Relaxed structures: La2NTe

Films of La2NTe were cut with (001) or (100) faces. Each has the bulk's composition, and bare surfaces. Indices refer to the conventional cell of the ordered crystal (P4/nmm). The in-plane lattice was held at the bulk's, and all atoms relaxed.

La2NTe (P4/nmm), relaxed in PBEsol (Quantum ESPRESSO):
{"group": "P4/nmm", "origin": 2, "cell": {"a": 4.684, "c": 9.325}, "sites": [["La", "2a", 0.25, 0.75, 0], ["La", "2c", 0.25, 0.25, 0.665], ["N", "2c", 0.25, 0.25, 0.9061], ["Te", "2c", 0.25, 0.25, 0.2997]]}

La2NTe (P4/nmm), relaxed in WC (SIESTA):
{"group": "P4/nmm", "origin": 2, "cell": {"a": 4.715, "c": 9.347}, "sites": [["La", "2a", 0.25, 0.75, 0], ["La", "2c", 0.25, 0.25, 0.6637], ["N", "2c", 0.25, 0.25, 0.9061], ["Te", "2c", 0.25, 0.25, 0.2996]]}

The (001) surface of La2NTe (P4/nmm), 9.3 Å film, relaxed in r2SCAN (VASP):
8
Lattice="4.7493 0 0 0 4.7493 0 0 0 19.2509" pbc="T T F"
La 0 2.375 6.565
Te 2.375 0 6.703
N 0 2.375 8.729
La 0 0 9.625
La 2.375 2.375 9.625
N 2.375 0 10.522
Te 0 2.375 12.548
La 2.375 0 12.686

The (001) surface of La2NTe (P4/nmm), 9.3 Å film, relaxed in PBEsol (Quantum ESPRESSO):
8
Lattice="4.6839 0 0 0 4.6839 0 0 0 19.2509" pbc="T T F"
La 0 2.342 6.579
Te 2.342 0 6.777
N 0 2.342 8.731
La 0 0 9.625
La 2.342 2.342 9.625
N 2.342 0 10.52
Te 0 2.342 12.474
La 2.342 0 12.672

The (001) surface of La2NTe (P4/nmm), 9.3 Å film, relaxed in WC (SIESTA):
8
Lattice="4.7153 0 0 0 4.7153 0 0 0 19.2509" pbc="T T F"
La 0 2.358 6.562
Te 2.358 0 6.772
N 0 2.358 8.73
La 0 0 9.625
La 2.358 2.358 9.625
N 2.358 0 10.52
Te 0 2.358 12.479
La 2.358 0 12.688

The (100) surface of La2NTe (P4/nmm), 9.4 Å film, relaxed in r2SCAN (VASP):
16
Lattice="4.7493 0 0 0 9.4694 0 0 0 20.017" pbc="T T F"
La 2.375 0.32 6.219
Te 0 3.073 6.421
La 0 6.586 6.565
N 0 8.811 6.657
N 2.375 0.86 8.48
La 2.375 3.185 8.72
La 0 0.111 8.814
Te 2.375 6.624 8.946
Te 0 2.846 11.071
La 2.375 9.358 11.203
La 0 6.285 11.297
N 0 8.61 11.537
N 2.375 0.659 13.36
La 2.375 2.883 13.452
Te 2.375 6.396 13.596
La 0 9.15 13.798

The (100) surface of La2NTe (P4/nmm), 9.4 Å film, relaxed in PBEsol (Quantum ESPRESSO):
16
Lattice="4.6839 0 0 0 9.3259 0 0 0 20.017" pbc="T T F"
La 2.342 0.289 6.267
Te 0 2.959 6.442
N 0 8.602 6.663
La 0 6.367 6.81
N 2.342 0.803 8.48
La 0 0.099 8.841
La 2.342 3.161 8.757
Te 2.342 6.524 9.012
Te 0 2.802 11.005
La 2.342 9.227 11.176
La 0 6.165 11.26
N 0 8.523 11.537
La 2.342 2.958 13.207
N 2.342 0.724 13.354
Te 2.342 6.367 13.575
La 0 9.037 13.75

The (100) surface of La2NTe (P4/nmm), 9.4 Å film, relaxed in WC (SIESTA):
16
Lattice="4.7153 0 0 0 9.3473 0 0 0 20.017" pbc="T T F"
La 2.358 0.259 6.251
Te 0 2.951 6.412
N 0 8.59 6.627
La 0 6.327 6.845
N 2.358 0.785 8.475
La 0 0.078 8.828
La 2.358 3.172 8.755
Te 2.358 6.538 9.022
Te 0 2.809 10.995
La 2.358 9.269 11.189
La 0 6.175 11.262
N 0 8.562 11.542
La 2.358 3.021 13.172
N 2.358 0.758 13.39
Te 2.358 6.397 13.605
La 0 9.088 13.766
